Relaxed point defects in TiO2 (Pbcn)

Each is one defect in a periodic cell, named by the atoms that it adds and removes. Nearby atoms may have rearranged, and its site needn't be the most stable one. Unless it was free, the lattice is the bulk crystal's, which may come from another functional.

One interstitial F atom (FO64Ti32, atomic moments summing to 0.9 μB), loosely relaxed in HSE06:
97
Lattice="9.0906 -5.5134 0 9.0906 5.5134 0 0 -5.5134 9.7876" pbc="T T T"
O 5.788 -3.394 0.403
O 10.328 -3.402 0.38
O 1.039 -0.645 0.39
O 5.59 -0.64 0.415
O 10.15 -0.631 0.421
O 14.683 -0.636 0.413
O 5.796 2.114 0.414
O 10.343 2.117 0.403
Ti 9.09 -4.547 1.225
Ti 2.274 -1.764 1.232
Ti 6.831 -1.764 1.227
Ti 11.306 -1.832 1.189
Ti 15.928 -1.784 1.212
Ti 4.546 0.984 1.242
Ti 9.108 0.981 1.22
Ti 13.644 1.005 1.208
O 7.847 -3.41 2.044
O 12.545 -0.629 1.983
O 17.154 -0.642 2.043
O 12.415 -3.394 2.066
O 3.524 -0.645 2.067
O 8.062 -0.636 2.058
O 7.877 2.118 2.055
O 12.419 2.117 2.061
O 10.174 -4.863 2.796
O 1.245 -2.093 2.847
O 5.793 -2.103 2.834
O 10.3 -2.109 2.829
O 14.861 -2.122 2.813
O 5.575 -4.898 2.893
O 5.6 0.655 2.857
O 10.141 0.669 2.854
Ti 13.556 -0.984 3.484
Ti 9.104 -6.443 3.668
Ti 6.839 -3.698 3.675
Ti 11.369 -3.729 3.691
Ti 4.556 -0.971 3.68
Ti 9.101 -0.956 3.67
Ti 6.825 1.795 3.658
Ti 11.368 1.806 3.676
O 8.206 -4.763 4.395
O 12.329 -2.093 4.446
O 12.613 -4.852 4.505
O 3.31 -2.087 4.498
O 7.855 -2.086 4.496
O 16.922 -2.043 4.496
O 8.076 0.675 4.495
O 12.617 0.667 4.509
O 10.158 -6.156 5.277
O 14.937 -3.483 5.316
O 1.246 -3.398 5.302
O 10.35 -3.408 5.315
O 5.714 -3.295 5.254
O 14.246 -1.19 5.303
O 5.59 -0.636 5.299
O 10.13 -0.643 5.296
F 6.494 -5.445 5.751
Ti 6.822 -7.344 6.131
Ti 11.372 -7.284 6.122
Ti 9.107 -4.55 6.138
Ti 13.648 -4.556 6.133
Ti 4.548 -4.525 6.109
Ti 6.805 -1.786 6.118
Ti 11.373 -1.776 6.124
Ti 9.098 0.966 6.108
O 3.35 -3.41 6.929
O 7.849 -3.428 6.937
O 12.433 -3.377 6.946
O 16.955 -3.39 6.948
O 8.062 -0.644 6.943
O 8.22 -6.246 6.982
O 12.617 -6.158 6.956
O 12.55 -0.612 7.008
O 10.391 -7.631 7.749
O 1.041 -4.849 7.738
O 10.167 -4.837 7.746
O 10.33 -2.096 7.735
O 5.812 -7.577 7.765
O 5.519 -4.807 7.834
O 14.689 -4.841 7.753
O 5.796 -2.083 7.75
Ti 2.287 -3.727 8.546
Ti 9.105 -6.487 8.566
Ti 13.647 -6.472 8.586
Ti 4.541 -6.445 8.581
Ti 6.812 -3.719 8.581
Ti 11.382 -3.693 8.565
Ti 15.922 -3.709 8.573
Ti 9.094 -0.955 8.553
O 7.877 -7.618 9.409
O 12.421 -7.616 9.393
O 8.068 -4.856 9.395
O 17.151 -4.852 9.388
O 3.495 -4.847 9.437
O 12.625 -4.833 9.392
O 7.864 -2.094 9.391
O 12.407 -2.085 9.409

One interstitial F atom (FO64Ti32, charge -1), loosely relaxed in HSE06:
97
Lattice="9.0906 -5.5134 0 9.0906 5.5134 0 0 -5.5134 9.7876" pbc="T T T"
O 5.776 -3.395 0.385
O 10.333 -3.406 0.368
O 1.029 -0.653 0.382
O 5.582 -0.643 0.42
O 10.167 -0.636 0.435
O 14.677 -0.631 0.402
O 5.786 2.118 0.434
O 10.328 2.111 0.399
Ti 9.128 -4.528 1.187
Ti 2.272 -1.779 1.225
Ti 6.822 -1.762 1.206
Ti 11.356 -1.833 1.218
Ti 15.913 -1.761 1.239
Ti 9.095 0.98 1.227
Ti 13.636 0.982 1.21
Ti 4.515 0.985 1.256
O 7.854 -3.397 2.012
O 8.053 -0.631 2.043
O 12.555 -0.636 1.998
O 17.147 -0.642 2.031
O 12.406 2.109 2.046
O 12.396 -3.405 2.078
O 3.518 -0.653 2.067
O 7.866 2.119 2.058
O 5.582 -4.872 2.848
O 10.159 -4.866 2.783
O 1.239 -2.097 2.828
O 5.796 -2.091 2.826
O 10.275 -2.113 2.823
O 14.851 -2.106 2.827
O 5.588 0.666 2.863
O 10.127 0.668 2.852
Ti 6.845 -3.692 3.606
Ti 13.563 -0.997 3.614
Ti 9.121 -6.446 3.653
Ti 11.318 -3.736 3.747
Ti 4.556 -0.963 3.681
Ti 9.097 -0.955 3.663
Ti 6.812 1.816 3.674
Ti 11.377 1.793 3.677
O 8.172 -4.772 4.364
O 12.608 -4.863 4.504
O 3.32 -2.1 4.48
O 7.849 -2.077 4.49
O 12.261 -2.138 4.452
O 16.912 -2.022 4.487
O 8.055 0.685 4.489
O 12.601 0.665 4.484
O 10.177 -6.177 5.239
O 5.739 -3.344 5.232
O 14.336 -0.927 5.247
O 10.293 -3.457 5.335
O 1.232 -3.402 5.287
O 14.895 -3.416 5.306
O 10.113 -0.652 5.29
O 5.592 -0.639 5.297
Ti 6.814 -7.252 6.114
Ti 11.387 -7.314 6.108
F 6.769 -5.296 6.12
Ti 4.697 -4.639 6.067
Ti 13.651 -4.539 6.121
Ti 6.82 -1.788 6.116
Ti 11.352 -1.795 6.12
Ti 9.081 0.977 6.11
Ti 8.98 -4.607 6.156
O 12.619 -6.168 6.942
O 3.353 -3.462 6.897
O 12.411 -3.399 6.941
O 16.93 -3.406 6.926
O 8.049 -0.637 6.935
O 8.369 -6.396 6.971
O 7.894 -3.355 6.99
O 12.558 -0.662 6.996
O 5.815 -7.535 7.746
O 1.032 -4.863 7.725
O 10.139 -4.846 7.749
O 14.678 -4.828 7.74
O 5.792 -2.076 7.741
O 10.321 -2.098 7.748
O 10.455 -7.652 7.766
O 5.453 -4.761 7.896
Ti 2.337 -3.735 8.47
Ti 9.085 -0.96 8.55
Ti 9.16 -6.51 8.598
Ti 13.633 -6.47 8.571
Ti 4.518 -6.444 8.587
Ti 6.792 -3.691 8.625
Ti 11.357 -3.714 8.554
Ti 15.921 -3.698 8.555
O 7.879 -7.616 9.399
O 12.448 -7.627 9.4
O 8.057 -4.867 9.384
O 12.607 -4.843 9.375
O 17.143 -4.846 9.368
O 7.845 -2.088 9.403
O 12.398 -2.095 9.407
O 3.472 -4.868 9.457
